Relaxed structures: P42/mnm MgF2(101) on P63mc CdBr2(0001) [4H polytype]

4 cells of MgF2(101) on 7 of CdBr2(0001), with [1-2-1] along [5-4-10]; the film is strained by −0.3% and −4.0% in the plane and +1.7% along its normal. The learned potential PET-MAD placed the film on the substrate, for up to three pairs of terminations. DFT then relaxed up to 6 Å on each side of the interface, with the rest of the substrate held and the rest of the film rigid, and the same atoms of each slab alone.

The interface (56 Br, 28 Cd, 128 F and 64 Mg atoms), relaxed in r2SCAN+rVV10:
276
Lattice="-1.995 10.3662 0 -7.9799 -6.9108 0 0 0 57.6" pbc="T T F"
Br -7.98 -4.611 6.744
Br -5.985 -1.156 6.744
Br -1.995 -1.156 6.744
Br -7.98 2.3 6.744
Br -3.99 2.3 6.744
Br -5.985 5.755 6.744
Br -1.995 5.755 6.744
Cd -7.979 -2.307 8.305
Cd -3.989 -2.307 8.305
Cd -5.984 1.148 8.305
Cd -1.994 1.148 8.305
Cd -7.979 4.603 8.305
Cd -3.989 4.603 8.305
Cd -1.994 8.059 8.305
Br -5.985 -3.459 9.866
Br -7.98 -0.004 9.866
Br -3.99 -0.004 9.866
Br -5.985 3.451 9.866
Br -1.995 3.451 9.866
Br -3.99 6.907 9.866
Br -1.995 10.362 9.866
Br -7.98 -2.304 13.008
Br -3.99 -2.304 13.008
Br -5.985 1.152 13.008
Br -1.995 1.152 13.008
Br -7.98 4.607 13.008
Br -3.99 4.607 13.008
Br -1.995 8.063 13.008
Cd -7.98 -4.607 14.579
Cd -5.985 -1.152 14.579
Cd -1.995 -1.152 14.579
Cd -7.98 2.304 14.579
Cd -3.99 2.304 14.579
Cd -5.985 5.759 14.579
Cd -1.995 5.759 14.579
Br -5.985 -3.455 16.149
Br -7.98 0 16.149
Br -3.99 0 16.149
Br 0 0 16.149
Br -5.985 3.455 16.149
Br -1.995 3.455 16.149
Br -3.99 6.911 16.149
Br -7.98 -4.607 19.314
Br -5.985 -1.152 19.314
Br -1.995 -1.152 19.314
Br -7.98 2.304 19.314
Br -3.99 2.304 19.314
Br -5.985 5.759 19.314
Br -1.995 5.759 19.314
Cd -7.98 -2.304 20.885
Cd -3.99 -2.304 20.885
Cd -5.985 1.152 20.885
Cd -1.995 1.152 20.885
Cd -7.98 4.607 20.885
Cd -3.99 4.607 20.885
Cd -1.995 8.063 20.885
Br -5.985 -3.455 22.456
Br -7.98 0 22.456
Br -3.99 0 22.456
Br 0 0 22.456
Br -5.985 3.455 22.456
Br -1.995 3.455 22.456
Br -3.99 6.911 22.456
Br -5.968 1.163 25.539
Br -8.026 4.594 25.548
Br -8.025 -2.311 25.612
Br -3.925 -2.257 25.569
Br -1.946 1.14 25.65
Br -3.916 4.64 25.587
Br -1.998 8.06 25.68
Cd -5.985 5.769 27.008
Cd -5.974 -1.15 27.052
Cd -7.95 2.303 27.132
Cd -3.974 2.331 27.096
Cd -7.96 -4.601 27.204
Cd -1.983 -1.132 27.274
Cd -1.979 5.773 27.27
Br -5.923 -3.456 28.609
Br -5.98 3.514 28.594
Br -7.88 -0.024 28.703
Br -4.027 0.08 28.679
Br -9.909 3.445 28.786
Br -1.994 3.463 28.784
Br -4.021 6.93 28.765
F -7.368 -4.606 31.325
F -1.817 1.063 31.325
F -4.786 4.522 31.35
F -2.335 5.742 31.348
F -5.79 -2.344 31.413
F -3.306 -1.209 31.384
F -8.805 1.114 31.393
F -6.342 2.264 31.367
Mg -8.08 -6.186 32.085
Mg -7.438 -2.887 32.136
Mg -4.079 -2.733 32.146
Mg -3.443 0.549 32.116
Mg -7.09 0.724 32.13
Mg -6.421 4.007 32.132
Mg -3.075 4.181 32.107
Mg -2.459 7.476 32.13
F -7.715 -1.043 32.801
F -5.291 0.193 32.792
F -3.708 2.403 32.786
F -8.284 3.671 32.788
F -1.3 3.659 32.801
F -6.704 5.858 32.789
F -4.292 7.091 32.807
F -2.723 9.322 32.797
F -3.018 -0.012 33.948
F -0.607 1.235 33.925
F -3.593 4.685 33.941
F -7.002 -3.475 33.951
F -4.585 -2.228 33.969
F -7.585 1.233 33.959
F -6.007 3.437 33.953
F -2.018 6.898 33.953
Mg -1.274 -0.456 34.649
Mg -4.26 2.992 34.649
Mg -5.262 -3.921 34.658
Mg -8.259 -0.46 34.66
Mg -4.786 -0.434 34.655
Mg -7.785 3.022 34.65
Mg -0.796 3.014 34.652
Mg -3.785 6.47 34.659
F -6.53 -0.86 35.426
F -4.931 1.328 35.426
F -9.526 2.599 35.426
F -2.539 2.595 35.426
F -7.925 4.782 35.428
F -0.938 4.779 35.429
F -5.532 6.048 35.426
F -3.931 8.239 35.426
F -8.223 -4.561 36.458
F -5.838 -3.278 36.464
F -4.234 -1.096 36.464
F -8.834 0.178 36.465
F -1.851 0.178 36.46
F -7.227 2.356 36.461
F -4.838 3.631 36.462
F -3.235 5.81 36.463
Mg -6.489 -4.959 37.231
Mg -5.99 -1.503 37.231
Mg -2.499 -1.503 37.231
Mg -8.982 1.953 37.231
Mg -5.492 1.952 37.231
Mg -2 1.953 37.231
Mg -4.992 5.408 37.231
Mg -1.502 5.407 37.231
F -7.745 -1.843 38.024
F -6.074 0.263 38.024
F -3.755 1.612 38.024
F -9.066 3.719 38.024
F -2.084 3.719 38.024
F -6.748 5.068 38.024
F -5.076 7.174 38.024
F -2.758 8.523 38.024
F -7.116 -4.319 39.007
F -5.445 -2.212 39.007
F -3.126 -0.863 39.007
F -8.438 1.244 39.007
F -1.455 1.244 39.007
F -6.119 2.592 39.007
F -4.448 4.699 39.007
F -2.129 6.048 39.007
Mg -7.7 -6.007 39.8
Mg -7.2 -2.551 39.799
Mg -3.71 -2.552 39.8
Mg -6.702 0.904 39.8
Mg -3.21 0.904 39.799
Mg -6.203 4.36 39.799
Mg -2.712 4.359 39.8
Mg -2.213 7.815 39.799
F -7.284 -0.785 40.593
F -4.966 0.564 40.592
F -3.295 2.67 40.593
F -7.958 4.019 40.592
F -0.976 4.019 40.592
F -6.287 6.126 40.593
F -3.968 7.475 40.592
F -2.297 9.581 40.593
F -6.656 -3.26 41.575
F -4.337 -1.911 41.576
F -2.666 0.195 41.575
F -7.329 1.544 41.576
F -0.347 1.544 41.576
F -5.658 3.651 41.575
F -3.339 4.999 41.576
F -1.668 7.106 41.575
Mg -8.411 -3.599 42.368
Mg -4.92 -3.6 42.368
Mg -7.913 -0.145 42.368
Mg -4.421 -0.144 42.368
Mg -0.93 -0.145 42.368
Mg -7.413 3.311 42.368
Mg -3.923 3.311 42.368
Mg -3.424 6.767 42.368
F -8.495 -1.833 43.161
F -6.176 -0.485 43.161
F -4.505 1.622 43.161
F -9.169 2.971 43.161
F -2.186 2.971 43.161
F -7.497 5.078 43.161
F -5.179 6.426 43.161
F -3.507 8.533 43.161
F -7.866 -4.308 44.144
F -5.547 -2.96 44.144
F -3.876 -0.853 44.144
F -8.54 0.496 44.144
F -1.557 0.496 44.144
F -6.869 2.603 44.144
F -4.55 3.951 44.144
F -2.879 6.058 44.144
Mg -6.131 -4.648 44.937
Mg -5.631 -1.192 44.936
Mg -2.141 -1.193 44.937
Mg -8.624 2.263 44.936
Mg -5.133 2.263 44.937
Mg -1.641 2.263 44.936
Mg -4.634 5.719 44.936
Mg -1.143 5.718 44.937
F -7.387 -1.533 45.729
F -5.715 0.574 45.73
F -3.397 1.922 45.729
F -8.708 4.029 45.73
F -1.725 4.029 45.73
F -6.389 5.378 45.729
F -4.718 7.485 45.73
F -2.399 8.833 45.729
F -6.724 -4.009 46.731
F -5.083 -1.873 46.729
F -2.734 -0.554 46.731
F -8.075 1.582 46.729
F -1.093 1.582 46.729
F -5.727 2.902 46.731
F -4.085 5.037 46.729
F -1.737 6.357 46.731
Mg -7.35 -5.682 47.517
Mg -6.828 -2.253 47.516
Mg -3.36 -2.227 47.517
Mg -6.353 1.229 47.517
Mg -2.839 1.202 47.516
Mg -5.831 4.658 47.516
Mg -2.363 4.684 47.517
Mg -1.841 8.113 47.516
F -8.599 -2.63 48.241
F -6.979 -0.471 48.242
F -4.609 0.825 48.241
F -2.989 2.985 48.242
F -7.602 4.281 48.241
F -5.981 6.44 48.242
F -3.612 7.736 48.241
F -1.991 9.896 48.242
F -7.937 -5.086 49.375
F -6.323 -2.917 49.375
F -3.947 -1.631 49.375
F -9.316 0.539 49.375
F -2.333 0.539 49.375
F -6.939 1.825 49.375
F -5.326 3.994 49.375
F -2.949 5.28 49.375
Mg -4.531 -3.424 50.054
Mg -8.181 -3.24 50.055
Mg -7.524 0.031 50.054
Mg -0.541 0.031 50.054
Mg -4.191 0.215 50.055
Mg -3.534 3.487 50.054
Mg -7.183 3.67 50.055
Mg -3.193 7.126 50.055
F -8.225 -1.515 50.855
F -5.822 -0.255 50.856
F -4.235 1.941 50.855
F -8.815 3.2 50.856
F -1.832 3.2 50.856
F -7.228 5.396 50.855
F -4.824 6.655 50.856
F -3.238 8.852 50.855

The strained slab of P42/mnm MgF2(101) alone (128 F and 64 Mg atoms), relaxed in r2SCAN+rVV10:
192
Lattice="-1.995 10.3662 0 -7.9799 -6.9108 0 0 0 33.6" pbc="T T F"
F -7.355 -4.629 7.038
F -5.788 -2.406 7.038
F -3.364 -1.174 7.038
F -8.781 1.049 7.038
F -1.798 1.049 7.038
F -6.358 2.282 7.038
F -4.791 4.505 7.039
F -2.367 5.737 7.039
Mg -8.076 -6.176 7.821
Mg -7.422 -2.899 7.821
Mg -4.086 -2.72 7.821
Mg -3.432 0.556 7.821
Mg -7.079 0.735 7.821
Mg -6.425 4.011 7.821
Mg -3.089 4.191 7.821
Mg -2.435 7.467 7.821
F -7.681 -1.054 8.498
F -5.288 0.217 8.498
F -3.69 2.402 8.498
F -8.281 3.671 8.498
F -1.298 3.673 8.498
F -6.682 5.857 8.498
F -4.291 7.127 8.498
F -2.693 9.313 8.498
F -7.004 -3.492 9.642
F -4.613 -2.222 9.641
F -3.014 -0.037 9.642
F -7.606 1.234 9.642
F -0.623 1.233 9.641
F -6.006 3.419 9.642
F -3.616 4.689 9.642
F -2.016 6.874 9.642
Mg -5.262 -3.92 10.358
Mg -8.254 -0.465 10.358
Mg -1.272 -0.465 10.357
Mg -4.787 -0.436 10.357
Mg -7.78 3.019 10.357
Mg -4.264 2.991 10.357
Mg -0.797 3.019 10.357
Mg -3.79 6.475 10.357
F -6.53 -0.848 11.136
F -4.919 1.324 11.137
F -9.523 2.608 11.136
F -2.54 2.608 11.136
F -7.912 4.78 11.137
F -0.93 4.78 11.137
F -5.533 6.063 11.136
F -3.922 8.235 11.137
F -8.224 -4.564 12.162
F -5.848 -3.278 12.164
F -4.234 -1.109 12.162
F -8.84 0.178 12.164
F -1.858 0.178 12.163
F -7.227 2.346 12.162
F -4.85 3.633 12.163
F -3.237 5.802 12.162
Mg -6.489 -4.959 12.943
Mg -5.99 -1.503 12.943
Mg -2.499 -1.503 12.943
Mg -8.982 1.953 12.943
Mg -5.492 1.952 12.943
Mg -2 1.953 12.943
Mg -4.992 5.408 12.943
Mg -1.502 5.407 12.943
F -7.745 -1.843 13.736
F -6.074 0.263 13.736
F -3.755 1.612 13.736
F -9.066 3.719 13.736
F -2.084 3.719 13.736
F -6.748 5.068 13.736
F -5.076 7.174 13.736
F -2.758 8.523 13.736
F -7.116 -4.319 14.719
F -5.445 -2.212 14.719
F -3.126 -0.863 14.719
F -8.438 1.244 14.719
F -1.455 1.244 14.719
F -6.119 2.592 14.719
F -4.448 4.699 14.719
F -2.129 6.048 14.719
Mg -7.7 -6.007 15.512
Mg -7.2 -2.551 15.511
Mg -3.71 -2.552 15.512
Mg -6.702 0.904 15.512
Mg -3.21 0.904 15.511
Mg -6.203 4.36 15.511
Mg -2.712 4.359 15.512
Mg -2.213 7.815 15.511
F -7.284 -0.785 16.304
F -4.966 0.564 16.304
F -3.295 2.67 16.304
F -7.958 4.019 16.304
F -0.976 4.019 16.304
F -6.287 6.126 16.304
F -3.968 7.475 16.304
F -2.297 9.581 16.304
F -6.656 -3.26 17.287
F -4.337 -1.911 17.287
F -2.666 0.195 17.287
F -7.329 1.544 17.287
F -0.347 1.544 17.287
F -5.658 3.651 17.287
F -3.339 4.999 17.287
F -1.668 7.106 17.287
Mg -8.411 -3.599 18.08
Mg -4.92 -3.6 18.08
Mg -7.913 -0.145 18.08
Mg -4.421 -0.144 18.08
Mg -0.93 -0.145 18.08
Mg -7.413 3.311 18.08
Mg -3.923 3.311 18.08
Mg -3.424 6.767 18.08
F -8.495 -1.833 18.873
F -6.176 -0.485 18.873
F -4.505 1.622 18.873
F -9.169 2.971 18.873
F -2.186 2.971 18.873
F -7.497 5.078 18.873
F -5.179 6.426 18.873
F -3.507 8.533 18.873
F -7.866 -4.308 19.856
F -5.547 -2.96 19.856
F -3.876 -0.853 19.856
F -8.54 0.496 19.856
F -1.557 0.496 19.856
F -6.869 2.603 19.856
F -4.55 3.951 19.856
F -2.879 6.058 19.856
Mg -6.131 -4.648 20.649
Mg -5.631 -1.192 20.648
Mg -2.141 -1.193 20.649
Mg -8.624 2.263 20.648
Mg -5.133 2.263 20.649
Mg -1.641 2.263 20.648
Mg -4.634 5.719 20.648
Mg -1.143 5.718 20.649
F -7.387 -1.533 21.441
F -5.715 0.574 21.441
F -3.397 1.922 21.441
F -8.708 4.029 21.441
F -1.725 4.029 21.441
F -6.389 5.378 21.441
F -4.718 7.485 21.441
F -2.399 8.833 21.441
F -6.724 -4.009 22.443
F -5.083 -1.873 22.441
F -2.734 -0.554 22.443
F -8.075 1.582 22.441
F -1.093 1.582 22.441
F -5.727 2.902 22.443
F -4.085 5.037 22.441
F -1.737 6.357 22.443
Mg -7.35 -5.682 23.229
Mg -6.828 -2.253 23.228
Mg -3.36 -2.227 23.229
Mg -6.353 1.229 23.229
Mg -2.839 1.202 23.228
Mg -5.831 4.658 23.228
Mg -2.363 4.684 23.229
Mg -1.841 8.113 23.228
F -8.599 -2.63 23.953
F -6.979 -0.471 23.954
F -4.609 0.825 23.953
F -2.989 2.985 23.954
F -7.602 4.281 23.953
F -5.981 6.44 23.954
F -3.612 7.736 23.953
F -1.991 9.896 23.954
F -7.937 -5.086 25.087
F -6.323 -2.917 25.086
F -3.947 -1.631 25.087
F -9.316 0.539 25.086
F -2.333 0.539 25.086
F -6.939 1.825 25.087
F -5.326 3.994 25.086
F -2.949 5.28 25.087
Mg -4.531 -3.424 25.766
Mg -8.181 -3.24 25.767
Mg -7.524 0.031 25.766
Mg -0.541 0.031 25.766
Mg -4.191 0.215 25.767
Mg -3.534 3.487 25.766
Mg -7.183 3.67 25.767
Mg -3.193 7.126 25.767
F -8.225 -1.515 26.567
F -5.822 -0.255 26.568
F -4.235 1.941 26.567
F -8.815 3.2 26.568
F -1.832 3.2 26.568
F -7.228 5.396 26.567
F -4.824 6.655 26.568
F -3.238 8.852 26.567
